Relaxed surfaces of Dy4Cu3Sb8 (I-42m)

Miller indices refer to the conventional cell with roughly a = 6.1 Å, c = 19.4 Å. A slab's termination, or an adsorbate's site, needn't be the most stable one. Unless it was free, the lattice is the bulk crystal's, which may come from another functional.

A (001) slab (3 Cu, 4 Dy and 8 Sb atoms), relaxed in r2SCAN with the first 8 atoms held:
15
Lattice="6.1003 0 0 0 6.1003 0 0 0 22.4688" pbc="T T F"
Sb 0 0 6.347
Sb 3.05 0 6.378
Sb 0 3.05 6.378
Sb 3.05 3.05 6.367
Dy 4.596 1.504 8.885
Dy 1.504 4.596 8.885
Sb 1.564 1.564 9.795
Sb 4.536 4.536 9.795
Cu 0 0 11.185
Cu 3.05 0 11.236
Cu 0 3.05 11.236
Sb 4.609 1.491 13.018
Sb 1.491 4.609 13.018
Dy 1.576 1.576 13.069
Dy 4.525 4.525 13.069

A (001) slab (3 Cu, 4 Dy and 8 Sb atoms), relaxed in r2SCAN with the first 7 atoms held:
15
Lattice="6.1003 0 0 0 6.1003 0 0 0 22.4688" pbc="T T F"
Dy 1.579 1.579 6.9
Dy 4.521 4.521 6.9
Sb 4.61 1.49 6.952
Sb 1.49 4.61 6.952
Cu 0 0 8.752
Cu 3.05 0 8.752
Cu 0 3.05 8.752
Sb 1.584 1.584 10.148
Sb 4.517 4.517 10.148
Dy 4.626 1.475 11.189
Dy 1.475 4.626 11.189
Sb 0 0 13.711
Sb 3.05 0 13.67
Sb 0 3.05 13.67
Sb 3.05 3.05 13.661

A (001) slab with N added as an adsorbate (3 Cu, 4 Dy, 1 N and 8 Sb atoms), relaxed in r2SCAN with the first 7 atoms held:
16
Lattice="6.1003 0 0 0 6.1003 0 0 0 22.4688" pbc="T T F"
Dy 1.579 1.579 6.9
Dy 4.521 4.521 6.9
Sb 4.61 1.49 6.952
Sb 1.49 4.61 6.952
Cu 0 0 8.752
Cu 3.05 0 8.752
Cu 0 3.05 8.752
Sb 1.652 1.647 10.096
Sb 4.453 4.448 10.096
Dy 1.304 4.796 11.377
Dy 4.843 1.257 11.514
N 0.061 6.039 12.577
Sb 2.844 3.257 13.878
Sb 2.991 0.054 14.057
Sb 6.047 3.11 14.057
Sb 5.864 0.236 14.559
